Relaxed surfaces of Ga5HfZnP7 (C222)

Miller indices refer to the conventional cell with roughly a = 5.5 Å, b = 39.1 Å, c = 5.5 Å. A slab's termination, or an adsorbate's site, needn't be the most stable one. Unless it was free, the lattice is the bulk crystal's, which may come from another functional.

A (101) slab (40 Ga, 8 Hf, 56 P and 8 Zn atoms), relaxed in RPBE with the first 56 atoms held:
112
Lattice="7.9015 0 0 0 39.7205 0 0 0 21.0443" pbc="T T F"
Ga 0 0 9.534
Ga 3.951 0 9.534
P 1.974 1.381 9.534
P 5.927 1.381 9.535
Hf 0 5.657 9.534
Zn 3.951 5.655 9.534
P 2.034 7.154 9.535
P 5.867 7.154 9.534
Ga 0 11.317 9.534
Ga 3.951 11.313 9.534
P 5.925 12.706 9.475
Ga 0 17.093 9.534
Ga 3.951 17.094 9.534
P 1.975 18.48 9.534
P 5.926 18.48 9.535
Ga 0 22.627 9.534
Ga 3.951 22.627 9.534
P 5.926 24.018 9.477
Ga 0 28.404 9.534
Ga 3.951 28.408 9.534
P 1.974 29.79 9.533
P 5.928 29.79 9.536
Hf 0 34.063 9.534
Zn 3.951 34.065 9.534
P 2.033 35.563 9.535
P 5.868 35.563 9.534
P 1.976 12.706 9.594
P 1.976 24.018 9.592
Ga 1.976 2.767 11.51
Ga 5.926 2.767 11.51
P 3.951 4.158 11.452
Ga 1.976 8.548 11.51
Ga 5.926 8.543 11.51
P 3.953 9.93 11.511
P 7.9 9.93 11.508
Zn 1.976 14.205 11.51
Hf 5.926 14.203 11.51
P 0.058 15.702 11.51
P 3.893 15.702 11.509
Ga 1.976 19.86 11.51
Ga 5.926 19.86 11.51
P -0.001 21.241 11.51
P 3.952 21.241 11.51
Zn 1.976 25.515 11.51
Hf 5.926 25.518 11.51
P 0.059 27.015 11.511
P 3.892 27.015 11.509
Ga 1.976 31.173 11.51
Ga 5.926 31.177 11.51
P 3.95 32.566 11.451
Ga 1.976 36.954 11.51
Ga 5.926 36.953 11.51
P 0 38.34 11.509
P 3.951 38.34 11.511
P 0.001 4.158 11.568
P 0.001 32.566 11.569
P 0.001 4.28 7.422
P 3.952 4.391 7.38
P 0.008 10.123 7.41
P 3.942 10.128 7.402
P 0.009 21.435 7.404
P 3.942 21.435 7.404
P 0 32.687 7.421
P 3.95 32.802 7.379
P 0 38.524 7.419
P 3.951 38.53 7.41
Hf 1.975 14.161 7.515
Hf 1.975 25.471 7.511
P 0.07 15.682 7.587
P 3.882 15.678 7.59
P 0.069 26.985 7.593
P 3.88 26.988 7.592
Ga 2.052 3.215 8.029
Ga 5.85 3.215 8.029
Ga 1.976 8.959 8.008
Ga 5.925 8.967 7.993
Zn 5.929 14.555 7.986
Ga 1.975 20.273 7.999
Ga 5.926 20.28 7.982
Zn 5.924 25.866 7.984
Ga 2.053 31.627 8.034
Ga 5.848 31.625 8.031
Ga 1.977 37.372 8.008
Ga 5.925 37.373 8.007
Ga 3.951 0.413 13.045
Ga 0.078 11.765 13.013
Ga 3.874 11.766 13.01
Ga 0.002 17.513 13.037
Ga 3.949 17.512 13.037
Ga 0.076 23.075 13.015
Ga 3.874 23.075 13.015
Ga 3.95 28.82 13.036
Ga 0 0.419 13.062
Zn 0.003 6.006 13.06
Ga 0.002 28.827 13.052
Zn 7.899 34.415 13.059
Hf 3.951 5.61 13.533
P 2.047 7.128 13.452
P 5.858 7.125 13.452
Hf 3.952 34.021 13.529
P 2.044 35.538 13.454
P 5.857 35.542 13.457
P 1.984 1.575 13.641
P 5.918 1.575 13.641
P 5.927 12.826 13.623
P 1.976 18.67 13.634
P 5.926 18.664 13.626
P 5.926 24.14 13.622
P 1.984 29.988 13.642
P 5.918 29.983 13.635
P 1.976 12.942 13.665
P 1.975 24.251 13.665

A (101) slab with NH3 added as an adsorbate (40 Ga, 3 H, 8 Hf, 1 N, 56 P and 8 Zn atoms), relaxed in RPBE with the first 56 atoms held:
116
Lattice="7.9015 0 0 0 39.7205 0 0 0 21.0443" pbc="T T F"
P 3.952 4.391 6.13
P 3.95 32.802 6.129
P 0.001 4.28 6.172
P 0.008 10.123 6.16
P 3.942 10.128 6.152
P 0.009 21.435 6.154
P 3.942 21.435 6.154
P 0 32.687 6.171
P 0 38.524 6.169
P 3.951 38.53 6.16
Hf 1.975 14.161 6.265
P 0.07 15.682 6.337
P 3.882 15.678 6.34
Hf 1.975 25.471 6.261
P 0.069 26.985 6.343
P 3.88 26.988 6.342
Ga 5.925 8.967 6.743
Zn 5.929 14.555 6.736
Ga 1.975 20.273 6.749
Ga 5.926 20.28 6.732
Zn 5.924 25.866 6.734
Ga 2.052 3.215 6.779
Ga 5.85 3.215 6.779
Ga 1.976 8.959 6.758
Ga 2.053 31.627 6.784
Ga 5.848 31.625 6.781
Ga 1.977 37.372 6.758
Ga 5.925 37.373 6.757
P 5.925 12.706 8.225
P 5.926 24.018 8.227
Ga 0 0 8.284
Ga 3.951 0 8.284
P 1.974 1.381 8.284
P 5.927 1.381 8.285
Hf 0 5.657 8.284
Zn 3.951 5.655 8.284
P 2.034 7.154 8.285
P 5.867 7.154 8.284
Ga 0 11.317 8.284
Ga 3.951 11.313 8.284
P 1.976 12.706 8.344
Ga 0 17.093 8.284
Ga 3.951 17.094 8.284
P 1.975 18.48 8.284
P 5.926 18.48 8.285
Ga 0 22.627 8.284
Ga 3.951 22.627 8.284
P 1.976 24.018 8.342
Ga 0 28.404 8.284
Ga 3.951 28.408 8.284
P 1.974 29.79 8.283
P 5.928 29.79 8.286
Hf 0 34.063 8.284
Zn 3.951 34.065 8.284
P 2.033 35.563 8.285
P 5.868 35.563 8.284
P 3.954 32.593 10.24
Ga 2.005 2.755 10.324
Ga 5.897 2.755 10.324
P 0 4.116 10.312
P 3.951 4.208 10.251
P 0.004 9.874 10.278
P 3.946 9.902 10.27
P 0.062 15.673 10.282
P 3.891 15.673 10.282
Ga 1.975 19.826 10.345
P 0.003 21.22 10.258
P 3.946 21.221 10.259
P 0.064 27.007 10.302
P 3.89 26.97 10.278
Ga 1.999 31.173 10.317
Ga 5.909 31.177 10.324
P 0.003 32.547 10.348
P 0.001 38.316 10.284
P 3.951 38.311 10.265
Ga 1.999 8.485 10.357
Ga 5.901 8.489 10.365
Zn 1.976 14.13 10.386
Hf 5.927 14.163 10.354
Ga 5.926 19.836 10.359
Zn 1.967 25.439 10.389
Hf 5.938 25.478 10.355
Ga 1.989 36.899 10.38
Ga 5.915 36.901 10.377
Ga 0.001 0.394 11.823
Ga 3.951 0.371 11.81
Zn 0 5.942 11.828
Ga 0.077 11.685 11.795
Ga 3.873 11.705 11.803
Ga 0.002 17.467 11.816
Ga 3.949 17.467 11.816
Ga 0.075 23.013 11.804
Ga 3.873 23.016 11.802
Ga 0.009 28.797 11.838
Ga 3.956 28.754 11.807
Zn -0.001 34.413 11.846
P 2.034 7.081 12.291
P 5.868 7.081 12.294
Hf 3.954 34.117 12.278
P 1.992 1.542 12.427
P 5.911 1.542 12.427
Hf 3.951 5.574 12.37
P 5.93 12.749 12.438
P 1.976 18.623 12.44
P 5.926 18.615 12.437
P 5.925 24.069 12.443
P 1.999 29.936 12.428
P 5.915 29.928 12.424
P 1.981 35.59 12.366
P 5.921 35.596 12.365
P 1.97 12.862 12.492
P 1.972 24.176 12.499
H 4.794 31.981 13.945
H 3.161 31.98 13.976
N 3.978 32.61 14.039
H 3.995 32.999 14.987

A (101) slab with NH3 added as an adsorbate (40 Ga, 3 H, 8 Hf, 1 N, 56 P and 8 Zn atoms), relaxed in RPBE with the first 56 atoms held:
116
Lattice="7.9015 0 0 0 39.7205 0 0 0 21.0443" pbc="T T F"
P 3.952 4.391 6.13
P 3.95 32.802 6.129
P 0.001 4.28 6.172
P 0.008 10.123 6.16
P 3.942 10.128 6.152
P 0.009 21.435 6.154
P 3.942 21.435 6.154
P 0 32.687 6.171
P 0 38.524 6.169
P 3.951 38.53 6.16
Hf 1.975 14.161 6.265
P 0.07 15.682 6.337
P 3.882 15.678 6.34
Hf 1.975 25.471 6.261
P 0.069 26.985 6.343
P 3.88 26.988 6.342
Ga 5.925 8.967 6.743
Zn 5.929 14.555 6.736
Ga 1.975 20.273 6.749
Ga 5.926 20.28 6.732
Zn 5.924 25.866 6.734
Ga 2.052 3.215 6.779
Ga 5.85 3.215 6.779
Ga 1.976 8.959 6.758
Ga 2.053 31.627 6.784
Ga 5.848 31.625 6.781
Ga 1.977 37.372 6.758
Ga 5.925 37.373 6.757
P 5.925 12.706 8.225
P 5.926 24.018 8.227
Ga 0 0 8.284
Ga 3.951 0 8.284
P 1.974 1.381 8.284
P 5.927 1.381 8.285
Hf 0 5.657 8.284
Zn 3.951 5.655 8.284
P 2.034 7.154 8.285
P 5.867 7.154 8.284
Ga 0 11.317 8.284
Ga 3.951 11.313 8.284
P 1.976 12.706 8.344
Ga 0 17.093 8.284
Ga 3.951 17.094 8.284
P 1.975 18.48 8.284
P 5.926 18.48 8.285
Ga 0 22.627 8.284
Ga 3.951 22.627 8.284
P 1.976 24.018 8.342
Ga 0 28.404 8.284
Ga 3.951 28.408 8.284
P 1.974 29.79 8.283
P 5.928 29.79 8.286
Hf 0 34.063 8.284
Zn 3.951 34.065 8.284
P 2.033 35.563 8.285
P 5.868 35.563 8.284
P 3.954 4.193 10.245
Ga 2.003 2.74 10.341
Ga 5.905 2.74 10.341
P 0.003 4.108 10.308
P 0.004 9.872 10.277
P 3.947 9.901 10.269
P 0.062 15.674 10.282
P 3.891 15.673 10.283
Ga 1.975 19.828 10.344
P 0.004 21.223 10.259
P 3.946 21.224 10.26
P 0.064 27.024 10.311
P 3.892 26.987 10.289
Ga 2.003 31.164 10.327
Ga 5.902 31.169 10.334
P 0.002 32.53 10.325
P 3.952 32.623 10.259
Ga 1.982 36.92 10.334
Ga 5.919 36.92 10.333
P 0.001 38.326 10.278
P 3.951 38.32 10.286
Ga 2 8.482 10.359
Ga 5.902 8.486 10.367
Zn 1.976 14.13 10.386
Hf 5.927 14.163 10.354
Ga 5.926 19.838 10.358
Zn 1.968 25.452 10.388
Hf 5.939 25.49 10.351
Ga 3.957 0.399 11.837
Zn 0.001 5.937 11.82
Ga 0.077 11.683 11.793
Ga 3.874 11.703 11.802
Ga 0.001 17.469 11.814
Ga 3.95 17.468 11.814
Ga 0.074 23.02 11.8
Ga 3.873 23.024 11.799
Ga 0.007 28.832 11.842
Ga 3.955 28.783 11.818
Zn 0 34.361 11.832
Ga 0.007 0.22 12.052
P 2.035 7.076 12.289
P 5.869 7.076 12.293
P 2.025 35.529 12.313
P 5.874 35.527 12.309
P 1.987 1.532 12.432
P 5.927 1.531 12.431
Hf 3.952 5.565 12.356
P 5.93 12.749 12.437
P 1.976 18.624 12.438
P 5.926 18.618 12.436
P 5.925 24.08 12.436
P 2.003 29.973 12.443
P 5.909 29.965 12.439
Hf 3.95 34.014 12.36
P 1.97 12.86 12.491
P 1.972 24.183 12.495
H 0.819 37.892 13.659
H 7.08 37.926 13.684
N 0.013 38.526 13.721
H 0.036 38.989 14.633

A (101) slab (40 Ga, 8 Hf, 56 P and 8 Zn atoms), relaxed in RPBE with the first 56 atoms held:
112
Lattice="7.9015 0 0 0 39.7205 0 0 0 21.0443" pbc="T T F"
P 3.952 4.391 6.13
P 3.95 32.802 6.129
P 0.001 4.28 6.172
P 0.008 10.123 6.16
P 3.942 10.128 6.152
P 0.009 21.435 6.154
P 3.942 21.435 6.154
P 0 32.687 6.171
P 0 38.524 6.169
P 3.951 38.53 6.16
Hf 1.975 14.161 6.265
P 0.07 15.682 6.337
P 3.882 15.678 6.34
Hf 1.975 25.471 6.261
P 0.069 26.985 6.343
P 3.88 26.988 6.342
Ga 5.925 8.967 6.743
Zn 5.929 14.555 6.736
Ga 1.975 20.273 6.749
Ga 5.926 20.28 6.732
Zn 5.924 25.866 6.734
Ga 2.052 3.215 6.779
Ga 5.85 3.215 6.779
Ga 1.976 8.959 6.758
Ga 2.053 31.627 6.784
Ga 5.848 31.625 6.781
Ga 1.977 37.372 6.758
Ga 5.925 37.373 6.757
P 5.925 12.706 8.225
P 5.926 24.018 8.227
Ga 0 0 8.284
Ga 3.951 0 8.284
P 1.974 1.381 8.284
P 5.927 1.381 8.285
Hf 0 5.657 8.284
Zn 3.951 5.655 8.284
P 2.034 7.154 8.285
P 5.867 7.154 8.284
Ga 0 11.317 8.284
Ga 3.951 11.313 8.284
P 1.976 12.706 8.344
Ga 0 17.093 8.284
Ga 3.951 17.094 8.284
P 1.975 18.48 8.284
P 5.926 18.48 8.285
Ga 0 22.627 8.284
Ga 3.951 22.627 8.284
P 1.976 24.018 8.342
Ga 0 28.404 8.284
Ga 3.951 28.408 8.284
P 1.974 29.79 8.283
P 5.928 29.79 8.286
Hf 0 34.063 8.284
Zn 3.951 34.065 8.284
P 2.033 35.563 8.285
P 5.868 35.563 8.284
Ga 2.005 2.758 10.325
Ga 5.896 2.758 10.325
P 0 4.116 10.314
P 3.951 4.209 10.254
P 0.003 9.873 10.278
P 3.947 9.902 10.27
P 0.061 15.673 10.283
P 3.892 15.672 10.283
Ga 1.976 19.83 10.345
P 0.004 21.223 10.26
P 3.947 21.225 10.261
Hf 5.939 25.494 10.35
P 0.063 27.026 10.311
P 3.892 26.99 10.29
Ga 2.008 31.163 10.324
Ga 5.898 31.167 10.33
P 0.002 32.52 10.313
P 3.953 32.617 10.251
P 0 38.304 10.299
P 3.951 38.312 10.275
Ga 1.999 8.487 10.357
Ga 5.901 8.491 10.365
Zn 1.976 14.132 10.387
Hf 5.927 14.163 10.356
Ga 5.926 19.84 10.359
Zn 1.968 25.457 10.387
Ga 1.997 36.896 10.357
Ga 5.905 36.896 10.357
Ga 0 0.394 11.828
Ga 3.951 0.376 11.819
Zn 0 5.943 11.831
Ga 0.075 11.684 11.797
Ga 3.875 11.705 11.806
Ga 0.001 17.47 11.815
Ga 3.951 17.469 11.815
Ga 0.074 23.024 11.799
Ga 3.875 23.028 11.798
Ga 0.008 28.838 11.84
Ga 3.957 28.788 11.818
Zn 7.9 34.345 11.831
P 2.034 7.081 12.289
P 5.867 7.081 12.293
P 2.035 35.486 12.287
P 5.867 35.49 12.289
P 1.989 1.543 12.429
P 5.912 1.543 12.429
Hf 3.95 5.576 12.375
P 5.93 12.749 12.441
P 1.976 18.622 12.438
P 5.926 18.618 12.437
P 5.926 24.083 12.435
P 2.004 29.974 12.441
P 5.911 29.968 12.438
Hf 3.952 33.981 12.372
P 1.969 12.859 12.492
P 1.973 24.185 12.493
